Relaxed structures: P-31c Ti3O(10-10) on R-3 MgPdF6(01-12)

1 cell of Ti3O(10-10) on 2 of MgPdF6(01-12), with [1-210] along [01-1-1]; the film is strained by +3.5% and +2.7% in the plane and −2.1% along its normal. The learned potential PET-MAD placed the film on the substrate, for up to three pairs of terminations. DFT then relaxed up to 6 Å on each side of the interface, with the rest of the substrate held and the rest of the film rigid, and the same atoms of each slab alone.

The interface (72 F, 12 Mg, 12 O, 12 Pd and 36 Ti atoms), relaxed in r2SCAN+rVV10:
144
Lattice="0 5.3086 0 -9.718 0 0 0 0 48" pbc="T T F"
F -5.546 2.333 7.38
F -0.687 2.333 7.38
F -8.84 0.51 8.562
F -3.981 0.51 8.562
F -8.166 3.158 8.565
F -3.307 3.158 8.565
Pd -9.71 2.142 9.096
Pd -4.851 2.142 9.096
Mg -7.368 4.762 9.314
Mg -2.509 4.762 9.314
F -6.395 1.123 9.604
F -1.536 1.123 9.604
F -5.694 3.791 9.613
F -0.835 3.791 9.613
F -8.997 1.931 10.915
F -4.138 1.931 10.915
F -8.088 4.591 11.082
F -3.229 4.591 11.082
F -5.759 0.047 12.218
F -0.9 0.047 12.218
F -6.477 2.742 12.242
F -1.618 2.742 12.242
Mg -9.714 1.725 12.76
Mg -4.855 1.725 12.76
Pd -7.297 4.377 12.813
Pd -2.438 4.377 12.813
F -8.109 0.714 13.338
F -3.25 0.714 13.338
F -8.845 3.404 13.352
F -3.986 3.404 13.352
F -5.595 1.514 14.623
F -0.736 1.514 14.623
F -6.553 4.155 14.559
F -1.694 4.155 14.559
F -8.162 2.265 15.829
F -3.303 2.265 15.829
F -8.898 4.954 15.843
F -4.039 4.954 15.843
Pd -4.859 1.292 16.377
Pd 0 1.292 16.377
Mg -7.288 3.946 16.377
Mg -2.429 3.946 16.377
F -6.415 0.319 16.925
F -1.556 0.319 16.925
F -5.679 2.938 16.911
F -0.82 2.938 16.911
F -8.982 1.07 18.131
F -4.123 1.07 18.131
F -8.024 3.737 18.195
F -3.165 3.737 18.195
F -6.468 1.869 19.416
F -1.609 1.869 19.416
F -5.732 4.488 19.401
F -0.874 4.488 19.401
Mg -4.859 0.861 19.949
Mg 0 0.861 19.949
Pd -7.288 3.515 19.949
Pd -2.429 3.515 19.949
F -8.845 2.543 20.497
F -3.986 2.543 20.497
F -8.109 5.162 20.483
F -3.25 5.162 20.483
F -6.553 3.293 21.704
F -1.694 3.293 21.704
F -5.595 0.653 21.768
F -0.736 0.653 21.768
F -8.162 1.403 22.974
F -3.303 1.403 22.974
F -8.898 4.093 22.988
F -4.039 4.093 22.988
Mg -7.358 3.058 23.408
Mg -2.554 3.1 23.43
Pd -0.1 0.469 23.534
Pd -4.772 0.428 23.738
F -1.679 4.611 24.44
F -1.16 2.167 24.457
F -6.293 4.572 24.462
F -5.836 2.043 24.561
F -8.214 2.794 25.33
F -3.481 3.004 25.299
F -9.158 5.278 25.348
Mg -0.3 3.49 25.577
Mg -5.271 3.517 25.77
Pd -2.635 0.868 25.942
Pd -7.312 1.011 26.409
F -4.964 0.03 26.534
F -0.321 1.717 26.91
F -1.517 3.864 27.124
F -6.786 3.987 27.316
F -4.824 2.45 27.375
Ti -3.81 0.938 27.784
Ti -8.698 1.206 28.102
F -9.169 4.692 28.226
F -2.007 0.413 28.641
F -5.973 0.749 28.703
F -4.165 4.478 28.688
F -2.787 2.547 28.973
F -7.474 2.557 29.099
Ti -1.211 3.888 29.089
Ti -6.217 4.125 29.206
O -0.171 2.283 29.3
Ti -1.595 1.317 30.478
Ti -6.285 1.479 30.576
Ti -3.896 3.299 30.551
O -0.34 4.808 30.592
O -5.187 4.918 30.828
Ti -8.743 2.871 30.862
Ti -8.708 0.316 31.873
Ti -3.856 0.58 31.98
O -5.116 2.327 32.016
Ti -1.643 4.123 31.987
Ti -6.449 4.091 32.096
Ti -1.528 1.413 33.409
Ti -6.533 1.556 33.449
Ti -3.846 3.085 33.494
Ti -8.784 3.267 33.538
O -0.319 4.977 33.45
Ti -8.755 0.541 34.895
Ti -3.893 0.54 34.919
O -5.175 2.309 34.917
O -0.316 2.306 34.901
Ti -6.457 4.075 34.924
Ti -1.595 4.074 34.896
Ti -6.46 1.431 36.344
Ti -1.629 1.516 36.334
Ti -8.724 3.101 36.335
Ti -3.893 3.182 36.347
O -5.174 4.961 36.331
Ti -3.874 0.449 37.769
Ti -8.797 0.534 37.778
O -0.318 2.306 37.769
Ti -1.557 4.079 37.778
Ti -6.481 4.171 37.77
Ti -1.594 1.42 39.2
Ti -8.762 3.193 39.204
Ti -6.489 1.37 39.269
Ti -3.861 3.253 39.273
O -5.176 4.965 39.26
O -0.319 4.961 39.297
Ti -6.349 3.897 40.548
Ti -8.748 0.581 40.572
Ti -4.01 0.725 40.556
O -5.176 2.308 40.57
Ti -1.604 4.022 40.573

The strained slab of P-31c Ti3O(10-10) alone (12 O and 36 Ti atoms), relaxed in r2SCAN+rVV10:
48
Lattice="0 5.3086 0 -9.718 0 0 0 0 25.6" pbc="T T F"
Ti -3.967 0.729 7.115
Ti -8.887 0.752 7.125
O -0.35 2.329 7.126
Ti -6.452 3.932 7.116
Ti -1.532 3.906 7.125
Ti -1.663 1.403 8.421
Ti -8.756 3.256 8.421
O -5.21 4.984 8.367
O -0.351 4.984 8.407
Ti -6.458 1.46 8.49
Ti -3.961 3.2 8.489
Ti -8.78 0.472 9.91
Ti -3.987 0.558 9.9
O -5.209 2.33 9.944
Ti -6.431 4.102 9.901
Ti -1.639 4.188 9.91
Ti -1.628 1.436 11.352
Ti -6.534 1.546 11.36
Ti -3.884 3.113 11.361
Ti -8.79 3.223 11.353
O -0.35 4.984 11.368
Ti -8.789 0.563 12.788
Ti -3.927 0.562 12.812
O -5.209 2.33 12.809
O -0.35 2.328 12.794
Ti -6.491 4.097 12.817
Ti -1.63 4.096 12.789
Ti -6.494 1.453 14.237
Ti -1.663 1.537 14.227
Ti -8.758 3.123 14.228
Ti -3.927 3.204 14.24
O -5.208 4.983 14.224
Ti -3.909 0.471 15.662
Ti -8.832 0.556 15.671
O -0.352 2.327 15.662
Ti -1.591 4.1 15.671
Ti -6.515 4.192 15.663
Ti -1.628 1.442 17.093
Ti -8.797 3.214 17.097
Ti -6.523 1.392 17.162
Ti -3.896 3.275 17.166
O -5.21 4.987 17.153
O -0.353 4.983 17.19
Ti -4.044 0.747 18.449
Ti -6.384 3.918 18.441
Ti -8.782 0.602 18.465
O -5.21 2.33 18.463
Ti -1.638 4.044 18.466
